Relaxed structures: Fd-3m LiZn(100) on Pnma MoGe2(001)

6 cells of LiZn(100) on 5 of MoGe2(001), with [03-1] along [120]; the film is strained by +1.9% and −3.2% in the plane and +1.7% along its normal. The learned potential PET-MAD placed the film on the substrate, for up to three pairs of terminations. DFT then relaxed up to 6 Å on each side of the interface, with the rest of the substrate held and the rest of the film rigid, and the same atoms of each slab alone.

The interface (60 Ge, 48 Li, 30 Mo and 48 Zn atoms), relaxed in r2SCAN+rVV10:
186
Lattice="-6.9025 6.3339 0 -10.3538 -6.3339 0 0 0 38.4" pbc="T T F"
Ge -12.935 -0.869 6.953
Ge -9.483 -0.869 6.953
Ge -6.032 -0.869 6.953
Ge -2.581 -0.869 6.953
Ge -6.032 5.465 6.953
Ge -11.208 -5.485 7.706
Ge -14.659 0.849 7.706
Ge -11.208 0.849 7.706
Ge -7.757 0.849 7.706
Ge -4.305 0.849 7.706
Ge -12.941 -3.46 8.742
Ge -9.49 -3.46 8.742
Ge -6.039 -3.46 8.742
Ge -9.49 2.874 8.742
Ge -6.039 2.874 8.742
Mo -14.666 -1.532 8.964
Mo -11.215 -1.532 8.964
Mo -7.764 -1.532 8.964
Mo -4.312 -1.532 8.964
Mo -7.764 4.802 8.964
Mo -11.215 -4.739 10.253
Mo -7.764 -4.739 10.253
Mo -11.215 1.595 10.253
Mo -7.764 1.595 10.253
Mo -4.312 1.594 10.253
Ge -16.39 -0.405 10.585
Ge -12.939 -0.405 10.585
Ge -9.488 -0.404 10.585
Ge -6.036 -0.405 10.585
Ge -2.585 -0.404 10.585
Ge -14.666 -2.296 11.402
Ge -11.215 -2.296 11.402
Ge -7.764 -2.296 11.402
Ge -4.312 -2.296 11.402
Ge -7.764 4.038 11.402
Ge -9.489 -4.021 12.095
Ge -12.941 2.313 12.095
Ge -9.489 2.313 12.095
Ge -6.038 2.313 12.095
Ge -2.587 2.313 12.095
Ge -14.668 0.401 12.877
Ge -11.217 0.401 12.877
Ge -7.765 0.401 12.877
Ge -4.314 0.401 12.877
Ge -0.863 0.401 12.877
Mo -12.942 -1.582 13.219
Mo -9.491 -1.582 13.219
Mo -6.04 -1.582 13.219
Mo -2.588 -1.582 13.219
Mo -6.04 4.752 13.219
Mo -9.489 -4.748 14.557
Mo -12.936 1.591 14.559
Mo -9.49 1.581 14.557
Mo -6.034 1.582 14.562
Mo -2.588 1.582 14.567
Ge -11.211 -2.762 14.907
Ge -7.763 -2.76 14.901
Ge -11.214 3.572 14.893
Ge -7.762 3.563 14.884
Ge -4.308 3.566 14.896
Ge -12.938 -0.874 15.685
Ge -9.485 -0.879 15.695
Ge -6.032 -0.87 15.695
Ge -2.584 -0.874 15.692
Ge -6.035 5.453 15.683
Ge -14.664 0.866 16.343
Ge -11.206 -5.482 16.355
Ge -11.215 0.849 16.365
Ge -7.763 0.853 16.369
Ge -4.308 0.86 16.389
Ge -9.5 2.744 17.128
Ge -6.031 2.74 17.148
Ge -12.921 -3.619 17.185
Ge -9.487 -3.565 17.195
Ge -6.014 -3.572 17.163
Mo -14.658 -1.616 17.488
Mo -11.216 -1.596 17.504
Mo -7.748 -1.588 17.519
Mo -4.302 -1.582 17.517
Mo -7.759 4.717 17.508
Mo -11.156 -4.823 18.777
Mo -7.756 -4.717 18.756
Mo -11.207 1.594 18.777
Mo -7.77 1.648 18.777
Mo -4.331 1.629 18.849
Ge -16.339 -0.355 18.898
Ge -12.982 -0.251 18.915
Ge -2.606 -0.285 18.947
Ge -9.483 -0.277 18.954
Ge -6.042 -0.232 19.014
Li -12.878 -2.7 19.594
Li -5.86 -2.725 19.665
Zn -9.689 3.568 19.784
Li -9.784 -2.714 19.924
Zn -6.104 3.466 19.878
Zn -7.713 -1.265 20.587
Li -7.74 5.473 20.583
Zn -11.385 -0.432 20.734
Zn -9.135 -5.208 20.863
Li -14.555 -1.031 20.909
Li -4.206 -0.635 20.888
Zn -2.438 1.37 20.885
Li -9.173 1.013 20.998
Zn -13.282 1.434 21.073
Li -6.413 0.941 21.366
Zn -4.389 2.662 21.594
Li -11.011 2.285 21.797
Zn -8.172 3.183 21.837
Li -12.048 -2.619 22.117
Li -8.137 -3.31 22.158
Zn -5.808 -1.978 22.255
Zn -9.67 -1.126 22.307
Zn -10.879 -5.09 22.419
Zn -6.404 4.994 22.684
Li -2.145 -0.766 22.85
Li -11.857 -0.15 23.311
Li -15.338 0.705 23.461
Zn -14.355 -2.07 23.58
Zn -4.924 0.066 23.611
Zn -9.009 1.276 23.596
Li -2.733 1.791 23.62
Li -6.283 2.552 23.6
Li -7.61 -1.131 23.688
Zn -13.002 2.274 23.654
Zn -10.169 -3.112 23.837
Li -10.611 3.776 23.781
Li -8.33 3.457 25.035
Li -10.82 -5.323 25.079
Zn -12.286 -2.441 25.144
Li -9.716 -0.86 25.131
Zn -8.105 -3.54 25.203
Li -5.665 -1.958 25.249
Zn -11.076 1.677 25.221
Zn -5.842 4.91 25.216
Zn -3.066 -0.36 25.303
Li -13.623 0.132 25.264
Zn -7.016 0.724 25.273
Li -4.469 2.227 25.347
Zn -7.615 -1.432 26.748
Zn -11.641 -0.376 26.748
Zn -15.668 0.68 26.748
Zn -2.438 1.735 26.748
Zn -6.465 2.791 26.748
Zn -10.491 3.847 26.748
Li -10.203 -3.016 26.759
Li -14.23 -1.96 26.759
Li -5.027 0.151 26.759
Li -9.053 1.207 26.759
Li -13.08 2.262 26.759
Li -7.903 5.429 26.759
Li -8.191 -3.543 28.199
Li -12.217 -2.488 28.199
Li -3.014 -0.377 28.199
Li -7.041 0.679 28.199
Li -11.067 1.735 28.199
Li -5.89 4.902 28.199
Zn -10.778 -5.126 28.285
Zn -5.601 -1.959 28.285
Zn -9.628 -0.903 28.285
Zn -13.654 0.152 28.285
Zn -4.451 2.264 28.285
Zn -8.477 3.319 28.285
Zn -10.207 -3.014 29.809
Zn -14.234 -1.958 29.809
Li -7.614 -1.433 29.755
Li -11.641 -0.378 29.755
Zn -5.03 0.153 29.809
Li -15.667 0.678 29.755
Zn -9.057 1.209 29.809
Li -2.437 1.734 29.755
Zn -13.083 2.264 29.809
Li -6.464 2.789 29.755
Li -10.49 3.845 29.755
Zn -7.906 5.431 29.809
Zn -8.196 -3.541 31.17
Zn -12.223 -2.486 31.17
Zn -3.019 -0.374 31.17
Zn -7.046 0.681 31.17
Zn -11.072 1.737 31.17
Zn -5.895 4.904 31.17
Li -10.783 -5.131 31.599
Li -5.606 -1.964 31.599
Li -9.633 -0.908 31.599
Li -13.659 0.147 31.599
Li -4.456 2.259 31.599
Li -8.482 3.314 31.599

The strained slab of Fd-3m LiZn(100) alone (48 Li and 48 Zn atoms), relaxed in r2SCAN+rVV10:
96
Lattice="-6.9025 6.3339 0 -10.3538 -6.3339 0 0 0 25.6" pbc="T T F"
Li -10.053 -3.067 7.04
Li -14.079 -2.011 7.04
Li -4.876 0.1 7.04
Li -8.902 1.156 7.04
Li -12.929 2.211 7.04
Li -7.752 5.378 7.04
Zn -7.465 -1.483 7.499
Zn -11.491 -0.428 7.499
Zn -15.517 0.628 7.499
Zn -2.288 1.684 7.499
Zn -6.314 2.739 7.499
Zn -10.341 3.795 7.499
Zn -10.628 -5.178 8.856
Li -8.039 -3.595 8.932
Li -12.066 -2.539 8.932
Zn -5.451 -2.011 8.856
Zn -9.478 -0.956 8.856
Li -2.862 -0.428 8.932
Zn -13.504 0.1 8.856
Li -6.889 0.628 8.932
Li -10.915 1.684 8.932
Zn -4.301 2.211 8.856
Zn -8.327 3.267 8.856
Li -5.739 4.85 8.932
Zn -10.053 -3.067 10.467
Zn -14.079 -2.011 10.467
Li -7.464 -1.483 10.52
Li -11.491 -0.428 10.52
Zn -4.876 0.1 10.467
Li -15.517 0.628 10.52
Zn -8.902 1.155 10.467
Li -2.287 1.683 10.52
Zn -12.929 2.211 10.467
Li -6.314 2.739 10.52
Li -10.34 3.795 10.52
Zn -7.752 5.378 10.467
Li -10.628 -5.179 12.026
Zn -8.039 -3.595 12.034
Zn -12.066 -2.539 12.034
Li -5.451 -2.012 12.026
Li -9.477 -0.956 12.026
Zn -2.862 -0.428 12.034
Li -13.504 0.1 12.026
Zn -6.889 0.628 12.034
Zn -10.915 1.684 12.034
Li -4.3 2.211 12.026
Li -8.327 3.267 12.026
Zn -5.738 4.851 12.034
Zn -7.464 -1.483 13.549
Zn -11.49 -0.428 13.549
Zn -15.517 0.628 13.549
Zn -2.287 1.684 13.549
Zn -6.313 2.74 13.549
Zn -10.34 3.795 13.549
Li -10.052 -3.067 13.56
Li -14.079 -2.012 13.56
Li -4.875 0.1 13.56
Li -8.902 1.155 13.56
Li -12.928 2.211 13.56
Li -7.751 5.378 13.56
Li -8.04 -3.595 14.999
Li -12.066 -2.539 14.999
Li -2.863 -0.428 14.999
Li -6.889 0.627 14.999
Li -10.916 1.683 14.999
Li -5.739 4.85 14.999
Zn -10.627 -5.178 15.085
Zn -5.45 -2.011 15.085
Zn -9.476 -0.955 15.085
Zn -13.503 0.101 15.085
Zn -4.3 2.212 15.085
Zn -8.326 3.268 15.085
Zn -10.056 -3.066 16.61
Zn -14.083 -2.01 16.61
Li -7.463 -1.485 16.556
Li -11.49 -0.429 16.556
Zn -4.879 0.101 16.61
Li -15.516 0.626 16.556
Zn -8.906 1.157 16.61
Li -2.286 1.682 16.556
Zn -12.932 2.213 16.61
Li -6.313 2.738 16.556
Li -10.339 3.793 16.556
Zn -7.755 5.38 16.61
Zn -8.045 -3.593 17.97
Zn -12.071 -2.537 17.97
Zn -2.868 -0.426 17.97
Zn -6.894 0.63 17.97
Zn -10.921 1.685 17.97
Zn -5.744 4.852 17.97
Li -10.632 -5.183 18.399
Li -5.455 -2.016 18.399
Li -9.482 -0.96 18.399
Li -13.508 0.096 18.399
Li -4.305 2.207 18.399
Li -8.331 3.262 18.399

The interface (60 Ge, 48 Li, 30 Mo and 48 Zn atoms), relaxed in r2SCAN+rVV10:
186
Lattice="-6.9025 6.3339 0 -10.3538 -6.3339 0 0 0 38.4" pbc="T T F"
Ge -12.939 -3.548 7.137
Ge -9.488 -3.548 7.137
Ge -6.037 -3.548 7.137
Ge -9.488 2.786 7.137
Ge -6.037 2.786 7.137
Mo -14.667 -1.767 7.307
Mo -11.215 -1.767 7.307
Mo -7.764 -1.767 7.307
Mo -4.313 -1.767 7.307
Mo -7.764 4.567 7.307
Ge -16.39 -0.307 8.497
Ge -12.939 -0.307 8.497
Ge -9.488 -0.307 8.497
Ge -6.036 -0.307 8.497
Ge -2.585 -0.307 8.497
Mo -11.217 -4.695 8.66
Mo -7.766 -4.695 8.66
Mo -11.217 1.639 8.66
Mo -7.766 1.639 8.66
Mo -4.314 1.639 8.66
Ge -14.667 -2.175 9.762
Ge -11.215 -2.175 9.762
Ge -7.764 -2.175 9.762
Ge -4.313 -2.175 9.762
Ge -7.764 4.159 9.762
Ge -9.49 -3.962 10.482
Ge -12.942 2.371 10.482
Ge -9.49 2.371 10.482
Ge -6.039 2.371 10.482
Ge -2.588 2.371 10.482
Ge -14.668 0.433 11.202
Ge -11.217 0.433 11.202
Ge -7.766 0.433 11.202
Ge -4.314 0.433 11.202
Ge -0.863 0.433 11.202
Mo -12.943 -1.575 11.646
Mo -9.492 -1.575 11.646
Mo -6.04 -1.575 11.646
Mo -2.589 -1.575 11.646
Mo -6.04 4.759 11.646
Mo -9.491 -4.749 12.957
Mo -12.942 1.585 12.957
Mo -9.491 1.585 12.957
Mo -6.04 1.585 12.957
Mo -2.588 1.585 12.957
Ge -11.217 -2.766 13.298
Ge -7.765 -2.766 13.298
Ge -11.217 3.568 13.298
Ge -7.765 3.568 13.298
Ge -4.314 3.568 13.298
Ge -12.936 -0.857 14.082
Ge -9.496 -0.85 14.075
Ge -2.584 -0.856 14.096
Ge -6.034 -0.849 14.075
Ge -6.048 5.474 14.091
Ge -14.67 0.848 14.744
Ge -11.219 -5.477 14.781
Ge -11.212 0.863 14.762
Ge -7.765 0.863 14.761
Ge -4.306 0.864 14.774
Ge -12.935 -3.567 15.544
Ge -9.499 -3.564 15.518
Ge -6.035 -3.568 15.51
Ge -9.476 2.783 15.529
Ge -6.04 2.766 15.547
Mo -14.663 -1.603 15.898
Mo -11.204 -1.594 15.914
Mo -7.775 -1.598 15.88
Mo -4.319 -1.595 15.912
Mo -7.765 4.741 15.95
Mo -7.757 -4.716 17.18
Mo -7.769 1.634 17.228
Mo -11.206 1.66 17.198
Mo -11.211 -4.686 17.253
Mo -4.295 1.618 17.256
Ge -12.923 -0.356 17.423
Ge -9.462 -0.301 17.42
Ge -6.058 -0.314 17.363
Ge -2.592 -0.359 17.542
Ge -16.388 -0.324 17.473
Ge -7.593 -2.397 18.344
Ge -14.706 -2.301 18.406
Ge -11.083 -2.262 18.465
Ge -4.48 -2.238 18.458
Ge -7.765 4.005 18.505
Ge -9.372 -4.189 19.121
Ge -12.957 1.595 19.116
Ge -2.598 2.215 19.103
Ge -6.058 2.064 19.199
Ge -9.596 2.332 19.153
Li -14.901 0.11 19.634
Zn -0.649 0.149 19.727
Li -10.809 0.143 19.814
Zn -8.075 0.487 19.79
Zn -4.117 0.414 19.963
Zn -12.975 -1.511 20.187
Li -6.285 -1.204 20.216
Li -5.901 4.46 20.336
Li -9.521 4.658 20.276
Zn -9.014 -1.916 20.363
Li -11.279 -3.707 20.776
Zn -11.891 3.032 20.82
Li -7.644 3.106 21.216
Li -3.563 2.787 21.591
Li -9.238 -4.699 21.652
Li -12.736 0.758 21.716
Zn -5.997 1.11 21.685
Zn -2.132 0.379 21.787
Zn -11.039 -1.51 21.922
Zn -9.88 2.121 21.853
Zn -7.124 -2.895 22.072
Li -4.423 -1.171 22.093
Zn -14.838 -0.83 22.118
Li -8.535 -0.242 22.131
Li -6.888 5.869 23.012
Zn -9.216 4.35 23.243
Zn -5.506 3.386 23.259
Zn -11.687 -4.008 23.381
Li -9.235 -2.522 23.396
Li -12.952 -1.462 23.527
Zn -6.466 -0.766 23.539
Li -4.01 0.906 23.491
Zn -14.511 1.313 23.532
Li -7.859 1.839 23.538
Li -11.905 2.832 23.477
Zn -10.597 0.333 23.56
Zn -4.405 -1.335 24.949
Li -15.177 -0.855 24.913
Li -1.899 0.166 24.883
Zn -9.699 -4.594 24.964
Li -7.108 -2.933 24.996
Li -11.063 -1.895 25.049
Zn -8.533 -0.321 24.993
Li -9.899 2.407 25.02
Zn -3.348 2.875 25.001
Zn -7.344 3.958 25
Zn -12.573 0.739 25.059
Li -5.908 1.35 25.05
Li -11.675 -3.996 26.543
Zn -9.087 -2.411 26.532
Zn -13.113 -1.356 26.532
Li -6.498 -0.829 26.543
Li -10.525 0.227 26.543
Zn -3.91 0.756 26.532
Li -14.551 1.283 26.543
Zn -7.936 1.811 26.532
Zn -11.963 2.867 26.532
Li -5.348 3.394 26.543
Li -9.374 4.449 26.543
Zn -6.786 6.034 26.532
Li -9.663 -4.523 27.983
Li -4.486 -1.357 27.983
Li -8.512 -0.301 27.983
Li -12.539 0.755 27.983
Li -3.335 2.866 27.983
Li -7.362 3.922 27.983
Zn -7.073 -2.939 28.068
Zn -11.1 -1.883 28.068
Zn -15.126 -0.828 28.068
Zn -1.896 0.228 28.068
Zn -5.923 1.284 28.068
Zn -9.949 2.339 28.068
Li -9.086 -2.413 29.539
Li -13.112 -1.358 29.539
Li -3.909 0.754 29.539
Li -7.936 1.809 29.539
Li -11.962 2.865 29.539
Li -6.785 6.032 29.539
Zn -11.679 -3.994 29.593
Zn -6.502 -0.827 29.593
Zn -10.529 0.229 29.593
Zn -14.555 1.284 29.593
Zn -5.352 3.396 29.593
Zn -9.378 4.451 29.593
Zn -9.668 -4.521 30.953
Zn -4.491 -1.354 30.953
Zn -8.517 -0.299 30.953
Zn -12.544 0.757 30.953
Zn -3.34 2.868 30.953
Zn -7.367 3.924 30.953
Li -7.078 -2.944 31.383
Li -11.104 -1.888 31.383
Li -15.131 -0.833 31.383
Li -1.901 0.223 31.383
Li -5.928 1.279 31.383
Li -9.954 2.334 31.383
